Relaxed structures: P-4m2 InGaSb2(100) [zincblende (110)] on Cmce BaSiN2(010)

3 cells of InGaSb2(100) on 2 of BaSiN2(010), with [011] along [001]; the film is strained by +2.4% and −2.8% in the plane and +0.5% along its normal. The learned potential PET-MAD placed the film on the substrate, for up to three pairs of terminations. DFT then relaxed up to 6 Å on each side of the interface, with the rest of the substrate held and the rest of the film rigid, and the same atoms of each slab alone.

The interface (32 Ba, 15 Ga, 15 In, 64 N, 30 Sb and 32 Si atoms), relaxed in r2SCAN+rVV10:
188
Lattice="0 7.5741 0 -11.1989 0 0 0 0 60.48" pbc="T T F"
Ba -8.394 0.371 7.78
Ba -2.795 0.371 7.78
Ba -11.195 3.434 7.774
Ba -5.595 3.434 7.774
N -5.6 0.67 8.488
N 0 0.67 8.488
N -8.398 3.132 8.49
N -2.798 3.132 8.49
N -9.798 5.685 8.576
N -6.998 5.688 8.572
N -4.199 5.685 8.576
N -1.398 5.688 8.572
Si -8.396 4.818 9.054
Si -2.797 4.818 9.054
Si -11.197 6.558 9.054
Si -5.598 6.558 9.054
Si -11.196 1.087 10.214
Si -5.597 1.087 10.214
Si -8.396 2.716 10.216
Si -2.796 2.716 10.216
N -9.796 1.901 10.778
N -6.998 1.9 10.779
N -4.196 1.901 10.778
N -1.398 1.9 10.779
N -8.396 4.391 10.787
N -2.797 4.391 10.787
N -11.197 6.987 10.785
N -5.598 6.987 10.785
Ba -11.198 4.317 11.51
Ba -5.598 4.317 11.51
Ba -8.395 7.06 11.507
Ba -2.796 7.06 11.507
Ba -5.599 0.492 13.457
Ba 0 0.492 13.457
Ba -8.399 3.295 13.457
Ba -2.8 3.295 13.457
N -8.399 0.611 14.172
N -2.8 0.611 14.172
N -5.599 3.176 14.172
N 0 3.176 14.172
N -9.799 5.681 14.222
N -6.999 5.681 14.222
N -4.2 5.681 14.222
N -1.4 5.681 14.222
Si -5.599 4.85 14.767
Si 0 4.85 14.767
Si -8.399 6.511 14.767
Si -2.8 6.511 14.767
Si -8.399 1.063 15.887
Si -2.8 1.063 15.887
Si -5.599 2.724 15.887
Si 0 2.724 15.887
N -9.799 1.893 16.432
N -6.999 1.893 16.432
N -4.2 1.893 16.432
N -1.4 1.893 16.432
N -5.599 4.398 16.482
N 0 4.398 16.482
N -8.399 6.963 16.482
N -2.8 6.963 16.482
Ba -8.399 4.279 17.198
Ba -2.8 4.279 17.198
Ba -5.599 7.082 17.198
Ba 0 7.082 17.198
Ba -8.399 0.492 19.142
Ba -2.8 0.492 19.142
Ba -5.599 3.295 19.142
Ba 0 3.295 19.142
N -5.599 0.611 19.858
N 0 0.611 19.858
N -8.399 3.176 19.858
N -2.8 3.176 19.858
N -9.799 5.681 19.907
N -6.999 5.681 19.907
N -4.2 5.681 19.907
N -1.4 5.681 19.907
Si -8.399 4.85 20.452
Si -2.8 4.85 20.452
Si -5.599 6.511 20.452
Si 0 6.511 20.452
Si -5.599 1.063 21.573
Si 0 1.063 21.573
Si -8.399 2.724 21.573
Si -2.8 2.724 21.573
N -9.799 1.893 22.118
N -6.999 1.893 22.118
N -4.2 1.893 22.118
N -1.4 1.893 22.118
N -8.399 4.398 22.167
N -2.8 4.398 22.167
N -5.599 6.963 22.167
N 0 6.963 22.167
Ba -5.599 4.279 22.883
Ba 0 4.279 22.883
Ba -8.399 7.082 22.883
Ba -2.8 7.082 22.883
Ba -5.598 0.518 24.845
Ba 0.001 0.52 24.841
Ba -8.398 3.255 24.837
Ba -2.802 3.261 24.845
N -8.396 0.57 25.527
N -2.797 0.582 25.546
N -5.589 3.2 25.544
N -0.015 3.2 25.531
N -9.798 5.666 25.539
N -4.201 5.683 25.546
N -1.399 5.683 25.53
N -7 5.665 25.557
Si -5.593 4.87 26.132
Si -0.007 4.873 26.116
Si -8.402 6.475 26.119
Si -2.797 6.48 26.125
Si -8.402 1.01 27.265
Si -2.797 1.009 27.287
Si -5.59 2.763 27.284
Si -0.009 2.767 27.271
N -9.802 1.89 27.686
N -6.998 1.885 27.697
N -4.196 1.883 27.729
N -1.4 1.889 27.735
N -0.012 4.444 27.829
N -8.411 6.912 27.833
N -2.791 6.903 27.84
N -5.587 4.437 27.85
Ba -8.408 4.147 28.549
Ba -5.604 7.201 28.592
Ba -0.001 7.206 28.613
Ba -2.78 4.147 28.658
Sb -4.902 0.926 31.98
Sb -1.203 5.906 31.989
Sb -8.678 3.356 32.056
Ga -2.401 0.558 32.83
Ga -6.142 3.105 32.851
Ga -9.889 5.575 32.879
In -2.176 4.785 34.439
In -5.899 7.344 34.401
In -9.661 2.236 34.479
Sb -1.285 2.126 34.628
Sb -5.005 4.683 34.624
Sb -8.733 7.171 34.626
Sb -4.88 0.997 36.74
Sb -1.134 6.048 36.745
Ga -2.175 0.929 36.847
Sb -8.601 3.523 36.755
Ga -5.892 3.462 36.837
Ga -9.625 5.981 36.843
Sb -1.264 2.129 39.032
In -9.64 2.237 39.033
Sb -4.997 4.654 39.032
In -2.174 4.761 39.033
Sb -8.729 7.178 39.032
In -5.907 7.286 39.033
Sb -4.852 1.032 41.267
Ga -2.149 0.958 41.267
Ga -5.882 3.482 41.267
Sb -8.585 3.556 41.267
Ga -9.614 6.007 41.267
Sb -1.119 6.081 41.267
Sb -1.264 2.129 43.501
In -9.64 2.237 43.502
Sb -4.997 4.654 43.501
In -2.174 4.761 43.502
Sb -8.729 7.178 43.501
In -5.907 7.286 43.502
Sb -4.852 1.032 45.735
Ga -2.149 0.958 45.736
Ga -5.882 3.482 45.736
Sb -8.585 3.556 45.735
Ga -9.614 6.007 45.736
Sb -1.119 6.081 45.735
Sb -1.264 2.129 47.97
In -9.64 2.237 47.97
Sb -4.997 4.654 47.97
In -2.174 4.761 47.97
Sb -8.729 7.178 47.97
In -5.907 7.286 47.97
Sb -4.811 1.047 50.201
Sb -8.544 3.571 50.201
Sb -1.079 6.096 50.201
Ga -2.101 0.974 50.257
Ga -5.834 3.499 50.257
Ga -9.567 6.024 50.257
In -9.897 1.862 51.925
In -2.431 4.387 51.925
In -6.164 6.911 51.925
Sb -1.388 1.917 52.651
Sb -5.121 4.441 52.651
Sb -8.854 6.966 52.651

The strained slab of P-4m2 InGaSb2(100) [zincblende (110)] alone (15 Ga, 15 In and 30 Sb atoms), relaxed in r2SCAN+rVV10:
60
Lattice="0 7.5741 0 -11.1989 0 0 0 0 34.56" pbc="T T F"
Sb -4.945 0.871 6.949
Sb -8.678 3.396 6.95
Sb -1.212 5.921 6.95
Ga -2.414 0.564 7.816
Ga -6.146 3.089 7.816
Ga -9.879 5.613 7.817
In -9.633 2.264 9.38
In -2.167 4.789 9.381
In -5.9 7.313 9.38
Sb -1.262 2.142 9.595
Sb -4.995 4.667 9.595
Sb -8.728 7.191 9.595
Sb -4.883 0.996 11.71
Sb -8.616 3.52 11.71
Sb -1.15 6.045 11.71
Ga -2.172 0.934 11.795
Ga -5.905 3.459 11.795
Ga -9.638 5.984 11.795
Sb -1.279 2.127 13.99
In -9.655 2.235 13.99
Sb -5.012 4.652 13.99
In -2.189 4.76 13.99
Sb -8.745 7.176 13.99
In -5.922 7.284 13.99
Sb -4.868 1.03 16.224
Ga -2.164 0.956 16.225
Ga -5.897 3.481 16.225
Sb -8.601 3.555 16.224
Ga -9.63 6.005 16.225
Sb -1.135 6.079 16.224
Sb -1.279 2.127 18.459
In -9.655 2.235 18.459
Sb -5.012 4.652 18.459
In -2.189 4.76 18.459
Sb -8.745 7.176 18.459
In -5.922 7.284 18.459
Sb -4.868 1.03 20.693
Ga -2.164 0.956 20.694
Ga -5.897 3.481 20.694
Sb -8.601 3.555 20.693
Ga -9.63 6.005 20.694
Sb -1.135 6.079 20.693
Sb -1.279 2.127 22.928
In -9.655 2.235 22.928
Sb -5.012 4.652 22.928
In -2.189 4.76 22.928
Sb -8.745 7.176 22.928
In -5.922 7.284 22.928
Sb -4.827 1.045 25.159
Ga -2.117 0.973 25.214
Ga -5.85 3.497 25.214
Sb -8.56 3.57 25.159
Ga -9.583 6.022 25.214
Sb -1.094 6.094 25.159
In -9.912 1.86 26.883
In -2.447 4.385 26.883
In -6.179 6.91 26.883
Sb -1.404 1.915 27.609
Sb -5.137 4.44 27.609
Sb -8.87 6.964 27.609

The interface (32 Ba, 15 Ga, 15 In, 64 N, 30 Sb and 32 Si atoms), relaxed in r2SCAN+rVV10:
188
Lattice="0 7.5741 0 -11.1989 0 0 0 0 60.48" pbc="T T F"
Ba -8.394 0.371 7.822
Ba -2.795 0.371 7.822
Ba -11.195 3.434 7.816
Ba -5.595 3.434 7.816
N -5.6 0.67 8.53
N 0 0.67 8.53
N -8.398 3.132 8.532
N -2.798 3.132 8.532
N -9.798 5.685 8.618
N -6.998 5.688 8.614
N -4.199 5.685 8.618
N -1.398 5.688 8.614
Si -8.396 4.818 9.096
Si -2.797 4.818 9.096
Si -11.197 6.558 9.096
Si -5.598 6.558 9.096
Si -11.196 1.087 10.256
Si -5.597 1.087 10.256
Si -8.396 2.716 10.258
Si -2.796 2.716 10.258
N -9.796 1.901 10.82
N -6.998 1.9 10.821
N -4.196 1.901 10.82
N -1.398 1.9 10.821
N -8.396 4.391 10.829
N -2.797 4.391 10.829
N -11.197 6.987 10.827
N -5.598 6.987 10.827
Ba -8.395 7.06 11.549
Ba -2.796 7.06 11.549
Ba -11.198 4.317 11.552
Ba -5.598 4.317 11.552
Ba -5.599 0.492 13.498
Ba 0 0.492 13.498
Ba -8.399 3.295 13.498
Ba -2.8 3.295 13.498
N -8.399 0.611 14.214
N -2.8 0.611 14.214
N -5.599 3.176 14.214
N 0 3.176 14.214
N -9.799 5.681 14.264
N -6.999 5.681 14.264
N -4.2 5.681 14.264
N -1.4 5.681 14.264
Si -5.599 4.85 14.809
Si 0 4.85 14.809
Si -8.399 6.511 14.809
Si -2.8 6.511 14.809
Si -8.399 1.063 15.929
Si -2.8 1.063 15.929
Si -5.599 2.724 15.929
Si 0 2.724 15.929
N -9.799 1.893 16.474
N -6.999 1.893 16.474
N -4.2 1.893 16.474
N -1.4 1.893 16.474
N -5.599 4.398 16.524
N 0 4.398 16.524
N -8.399 6.963 16.524
N -2.8 6.963 16.524
Ba -8.399 4.279 17.239
Ba -2.8 4.279 17.239
Ba -5.599 7.082 17.239
Ba 0 7.082 17.239
Ba -8.399 0.492 19.184
Ba -2.8 0.492 19.184
Ba -5.599 3.295 19.184
Ba 0 3.295 19.184
N -5.599 0.611 19.899
N 0 0.611 19.899
N -8.399 3.176 19.899
N -2.8 3.176 19.899
N -9.799 5.681 19.949
N -6.999 5.681 19.949
N -4.2 5.681 19.949
N -1.4 5.681 19.949
Si -8.399 4.85 20.494
Si -2.8 4.85 20.494
Si -5.599 6.511 20.494
Si 0 6.511 20.494
Si -5.599 1.063 21.615
Si 0 1.063 21.615
Si -8.399 2.724 21.615
Si -2.8 2.724 21.615
N -9.799 1.893 22.16
N -6.999 1.893 22.16
N -4.2 1.893 22.16
N -1.4 1.893 22.16
N -8.399 4.398 22.209
N -2.8 4.398 22.209
N -5.599 6.963 22.209
N 0 6.963 22.209
Ba -5.599 4.279 22.925
Ba 0 4.279 22.925
Ba -8.399 7.082 22.925
Ba -2.8 7.082 22.925
Ba -11.198 0.524 24.877
Ba -5.597 0.523 24.887
Ba -8.398 3.259 24.879
Ba -2.803 3.268 24.886
N -8.393 0.574 25.569
N -2.794 0.592 25.591
N -5.585 3.206 25.588
N -0.018 3.202 25.573
N -9.798 5.671 25.586
N -7 5.667 25.6
N -4.201 5.692 25.586
N -1.399 5.691 25.575
Si -5.59 4.877 26.173
Si -0.008 4.875 26.156
Si -8.4 6.481 26.161
Si -2.797 6.49 26.168
Si -8.396 1.018 27.307
Si -2.796 1.017 27.333
Si -5.586 2.769 27.327
Si -0.008 2.771 27.313
N -9.798 1.898 27.724
N -6.994 1.891 27.741
N -4.193 1.893 27.779
N -1.398 1.894 27.787
N -5.58 4.445 27.891
N -0.012 4.448 27.869
N -8.406 6.92 27.876
N -2.793 6.909 27.883
Ba -8.407 4.154 28.571
Ba -11.195 7.204 28.622
Ba -5.6 7.212 28.639
Ba -2.772 4.159 28.697
Sb -4.782 1.028 31.962
Sb -1.082 5.996 31.978
Sb -8.564 3.46 32.065
In -2.074 0.945 32.613
In -5.84 3.497 32.654
In -9.565 5.979 32.686
Ga -5.535 0.053 34.348
Sb -8.233 0.099 34.429
Ga -9.308 2.519 34.441
Sb -0.789 2.614 34.424
Ga -1.823 5.058 34.384
Sb -4.511 5.178 34.414
Sb -4.708 1.175 36.635
In -5.6 3.824 36.644
Sb -0.965 6.222 36.637
In -1.887 1.288 36.658
Sb -8.426 3.702 36.657
In -9.339 6.339 36.655
Ga -5.572 0.011 38.884
Sb -8.276 0.085 38.883
Ga -9.305 2.535 38.884
Sb -0.81 2.609 38.883
Sb -4.543 5.134 38.883
Ga -1.839 5.06 38.884
Sb -4.687 1.182 41.118
In -1.864 1.29 41.118
Sb -8.42 3.707 41.118
In -5.597 3.814 41.118
Sb -0.954 6.231 41.118
In -9.33 6.339 41.118
Ga -5.572 0.011 43.353
Sb -8.276 0.085 43.352
Ga -9.305 2.535 43.353
Sb -0.81 2.609 43.352
Sb -4.543 5.134 43.352
Ga -1.839 5.06 43.353
Sb -4.687 1.182 45.587
In -1.864 1.29 45.587
Sb -8.42 3.707 45.587
In -5.597 3.814 45.587
Sb -0.954 6.231 45.587
In -9.33 6.339 45.587
Ga -5.572 0.011 47.822
Sb -8.276 0.085 47.821
Ga -9.305 2.535 47.822
Sb -0.81 2.609 47.821
Sb -4.543 5.134 47.821
Ga -1.839 5.06 47.822
Sb -4.656 1.225 49.999
Sb -8.389 3.749 49.999
Sb -0.923 6.274 49.999
In -1.817 1.352 50.161
In -5.55 3.877 50.161
In -9.283 6.401 50.161
Ga -9.547 2.172 51.758
Ga -2.081 4.697 51.758
Ga -5.814 7.222 51.758
Sb -0.882 2.468 52.609
Sb -4.615 4.992 52.609
Sb -8.348 7.517 52.609

The strained slab of P-4m2 InGaSb2(100) [zincblende (110)] alone (15 Ga, 15 In and 30 Sb atoms), relaxed in r2SCAN+rVV10:
60
Lattice="0 7.5741 0 -11.1989 0 0 0 0 34.56" pbc="T T F"
Sb -4.823 0.959 6.965
Sb -8.556 3.484 6.965
Sb -1.09 6.009 6.965
In -2.122 0.914 7.678
In -5.855 3.439 7.678
In -9.588 5.964 7.678
Ga -5.545 0.044 9.36
Sb -8.257 0.101 9.412
Ga -9.278 2.568 9.36
Sb -0.79 2.626 9.412
Ga -1.812 5.093 9.359
Sb -4.523 5.151 9.412
Sb -4.706 1.169 11.639
In -1.878 1.29 11.643
Sb -8.439 3.693 11.639
In -5.611 3.814 11.643
Sb -0.973 6.218 11.639
In -9.344 6.339 11.643
Ga -5.578 0.004 13.876
Sb -8.282 0.078 13.875
Ga -9.311 2.529 13.876
Sb -0.816 2.603 13.875
Sb -4.549 5.127 13.875
Ga -1.845 5.053 13.876
Sb -4.693 1.175 16.109
In -1.87 1.283 16.11
Sb -8.426 3.7 16.109
In -5.603 3.808 16.11
Sb -0.96 6.224 16.109
In -9.336 6.332 16.11
Ga -5.578 0.004 18.345
Sb -8.282 0.078 18.343
Ga -9.311 2.529 18.345
Sb -0.816 2.603 18.343
Sb -4.549 5.127 18.343
Ga -1.845 5.053 18.345
Sb -4.693 1.175 20.578
In -1.87 1.283 20.579
Sb -8.426 3.7 20.578
In -5.603 3.808 20.579
Sb -0.96 6.224 20.578
In -9.336 6.332 20.579
Ga -5.578 0.004 22.814
Sb -8.282 0.078 22.812
Ga -9.311 2.529 22.814
Sb -0.816 2.603 22.812
Sb -4.549 5.127 22.812
Ga -1.845 5.053 22.814
Sb -4.662 1.218 24.99
Sb -8.395 3.743 24.99
Sb -0.929 6.267 24.99
In -1.823 1.345 25.152
In -5.556 3.87 25.152
In -9.289 6.395 25.152
Ga -9.553 2.165 26.75
Ga -2.087 4.69 26.75
Ga -5.82 7.215 26.75
Sb -0.888 2.461 27.6
Sb -4.621 4.986 27.6
Sb -8.354 7.51 27.6
